Relaxed structures: Fm-3m Cs2TeBr6(111) on Cmcm TlI(001)

3 cells of Cs2TeBr6(111) on 5 of TlI(001), with [11-2] along [010]; the film is strained by −0.5% and −3.5% in the plane and +1.4% along its normal. The learned potential PET-MAD placed the film on the substrate, for up to three pairs of terminations. DFT then relaxed up to 6 Å on each side of the interface, with the rest of the substrate held and the rest of the film rigid, and the same atoms of each slab alone.

The interface (54 Br, 18 Cs, 35 I, 9 Te and 35 Tl atoms), relaxed in r2SCAN+rVV10:
151
Lattice="0 12.8522 0 -11.4815 6.4261 0 0 0 50.4" pbc="T T F"
I -2.3 1.526 7.67
Tl -6.896 4.949 7.742
Tl -2.304 4.949 7.742
I -9.189 7.952 7.67
I -4.596 7.952 7.67
I -0.004 7.952 7.67
Tl -9.192 11.375 7.742
Tl -4.6 11.375 7.742
Tl -0.007 11.375 7.742
I -6.893 14.378 7.67
Tl -0.001 1.307 10.257
I -4.596 4.619 10.286
I -0.003 4.619 10.286
Tl -6.89 7.733 10.257
Tl -2.298 7.733 10.257
I -6.892 11.045 10.286
I -2.3 11.045 10.286
Tl -9.187 14.159 10.257
Tl -4.594 14.159 10.257
I -9.188 17.471 10.286
I -2.296 1.752 12.962
Tl -6.889 5.073 12.962
Tl -2.296 5.073 12.962
I -9.185 8.178 12.962
I -4.593 8.178 12.962
I 0 8.178 12.962
Tl -9.185 11.499 12.962
Tl -4.593 11.499 12.962
Tl 0 11.499 12.962
I -6.889 14.604 12.962
Tl 0 1.353 15.57
I -4.593 4.674 15.57
I 0 4.674 15.57
Tl -6.889 7.779 15.57
Tl -2.296 7.779 15.57
I -6.889 11.101 15.57
I -2.296 11.101 15.57
Tl -9.185 14.205 15.57
Tl -4.593 14.205 15.57
I -9.185 17.527 15.57
I -2.296 1.752 18.177
Tl -6.889 5.073 18.177
Tl -2.296 5.073 18.177
I -9.185 8.178 18.177
I -4.593 8.178 18.177
I 0 8.178 18.177
Tl -9.185 11.499 18.177
Tl -4.593 11.499 18.177
Tl 0 11.499 18.177
I -6.889 14.604 18.177
Tl -0.01 1.325 20.821
I -4.591 4.602 20.818
Tl -6.921 7.739 20.814
Tl -2.263 7.739 20.814
Tl -4.59 14.104 20.815
Tl -9.171 14.176 20.82
I -11.417 11.073 20.884
I -6.899 11.054 20.881
I -2.282 11.053 20.887
I -9.247 17.497 20.88
Tl -6.893 4.973 23.285
Tl -2.293 4.975 23.29
I -4.593 7.996 23.296
Tl -4.593 11.248 23.341
I -2.359 1.623 23.371
I -9.24 8.081 23.381
I -11.421 14.499 23.382
I -6.819 14.475 23.369
Tl -9.072 11.577 23.569
Tl -0.108 11.58 23.578
Br -6.563 10.769 26.475
Br -2.588 10.768 26.455
Cs -4.582 13.982 26.602
Br -10.404 10.716 26.69
Br -10.231 17.143 26.693
Br -0.634 1.142 26.762
Br -6.498 4.299 26.757
Br -2.655 4.297 26.767
Br -8.522 13.994 26.769
Cs -8.326 7.514 26.924
Cs -0.826 7.511 26.93
Br -4.575 7.624 26.99
Te -8.425 11.793 28.229
Te -0.736 11.793 28.221
Te -4.58 5.356 28.389
Br -6.482 12.857 29.783
Br -2.686 12.856 29.769
Br -4.582 3.103 29.928
Cs -0.745 3.201 29.94
Br -10.366 6.397 29.912
Br -8.371 9.585 29.893
Br -0.795 9.588 29.89
Br -10.284 12.82 29.913
Cs -8.422 16.056 29.943
Br -6.491 6.378 30.012
Br -2.674 6.38 30.018
Cs -4.583 9.669 29.985
Br -2.661 2.115 33.087
Cs -4.582 5.34 33.072
Br -8.419 5.388 33.077
Br -0.764 5.388 33.077
Br -6.489 8.541 33.087
Br -10.321 8.56 33.088
Br -2.667 8.56 33.088
Cs -8.409 11.767 33.072
Br -4.591 11.814 33.077
Cs -0.754 11.767 33.072
Br -10.316 14.967 33.087
Br -6.494 14.986 33.088
Te -0.756 3.207 34.673
Te -4.583 9.633 34.673
Te -8.41 16.059 34.673
Br -0.746 1.028 36.273
Br -6.504 4.299 36.259
Br -2.672 4.281 36.257
Cs -8.411 7.501 36.275
Br -4.573 7.454 36.273
Cs -0.756 7.501 36.275
Br -10.331 10.725 36.259
Br -6.5 10.707 36.257
Br -2.677 10.725 36.259
Br -8.4 13.88 36.273
Cs -4.584 13.927 36.275
Br -10.327 17.134 36.257
Cs -0.755 3.234 39.41
Cs -4.582 9.661 39.41
Cs -8.409 16.087 39.41
Br -4.586 3.287 39.458
Br -10.311 6.45 39.483
Br -6.513 6.452 39.484
Br -2.656 6.45 39.483
Br -8.413 9.713 39.458
Br -0.759 9.713 39.458
Br -10.34 12.878 39.484
Br -6.484 12.876 39.483
Br -2.686 12.878 39.484
Te -8.409 7.546 41.089
Te -0.755 7.546 41.089
Te -4.582 13.972 41.089
Cs -4.578 5.427 42.52
Cs -8.405 11.853 42.52
Cs -0.751 11.853 42.52
Br -2.654 2.224 42.63
Br -10.343 8.65 42.627
Br -6.481 8.651 42.63
Br -2.689 8.65 42.627
Br -10.308 15.077 42.63
Br -6.516 15.076 42.627
Br -8.412 5.358 42.663
Br -0.757 5.358 42.663
Br -4.584 11.784 42.663

The strained slab of Fm-3m Cs2TeBr6(111) alone (54 Br, 18 Cs and 9 Te atoms), relaxed in r2SCAN+rVV10:
81
Lattice="0 12.8522 0 -11.4815 6.4261 0 0 0 30.24" pbc="T T F"
Br -0.752 1.077 7.146
Br -4.579 7.504 7.147
Br -8.408 13.93 7.146
Br -6.515 4.203 7.172
Br -2.649 4.2 7.18
Br -10.342 10.629 7.172
Br -6.477 10.627 7.178
Br -2.688 10.629 7.172
Br -10.303 17.052 7.179
Cs -8.411 7.428 7.31
Cs -0.758 7.429 7.311
Cs -4.583 13.854 7.311
Te -4.584 5.31 8.709
Te -8.411 11.736 8.709
Te -0.756 11.736 8.709
Br -10.336 6.405 10.326
Br -6.489 6.407 10.322
Br -2.683 6.404 10.327
Br -10.316 12.832 10.322
Br -6.51 12.831 10.326
Br -2.661 12.833 10.322
Br -4.587 3.141 10.351
Cs -0.755 3.196 10.38
Br -8.414 9.567 10.35
Cs -4.582 9.623 10.379
Br -0.759 9.567 10.351
Cs -8.41 16.048 10.38
Br -2.661 2.125 13.529
Br -8.418 5.398 13.519
Cs -4.581 5.351 13.514
Br -0.764 5.398 13.519
Br -10.321 8.57 13.53
Br -6.488 8.551 13.529
Br -2.666 8.57 13.53
Cs -8.408 11.777 13.514
Br -4.591 11.824 13.519
Cs -0.754 11.777 13.514
Br -10.315 14.977 13.529
Br -6.494 14.996 13.53
Te -0.755 3.217 15.115
Te -4.582 9.643 15.115
Te -8.41 16.069 15.115
Br -0.746 1.038 16.715
Br -6.503 4.309 16.701
Br -2.672 4.291 16.699
Cs -8.41 7.511 16.717
Br -4.573 7.464 16.715
Cs -0.756 7.511 16.717
Br -10.331 10.735 16.701
Br -6.499 10.717 16.699
Br -2.676 10.735 16.701
Br -8.4 13.89 16.715
Cs -4.583 13.937 16.717
Br -10.326 17.144 16.699
Cs -0.754 3.244 19.852
Br -4.585 3.297 19.9
Br -10.31 6.46 19.926
Br -6.513 6.462 19.926
Br -2.656 6.46 19.926
Br -8.413 9.723 19.9
Cs -4.582 9.671 19.852
Br -0.758 9.723 19.9
Br -10.34 12.889 19.926
Br -6.483 12.886 19.926
Br -2.686 12.889 19.926
Cs -8.409 16.097 19.852
Te -8.409 7.556 21.531
Te -0.754 7.556 21.531
Te -4.582 13.982 21.531
Cs -4.578 5.437 22.962
Cs -8.405 11.863 22.962
Cs -0.75 11.863 22.962
Br -2.654 2.235 23.072
Br -8.411 5.368 23.105
Br -0.757 5.368 23.105
Br -10.343 8.66 23.069
Br -6.481 8.661 23.072
Br -2.688 8.66 23.069
Br -4.584 11.794 23.105
Br -10.308 15.087 23.072
Br -6.516 15.086 23.069
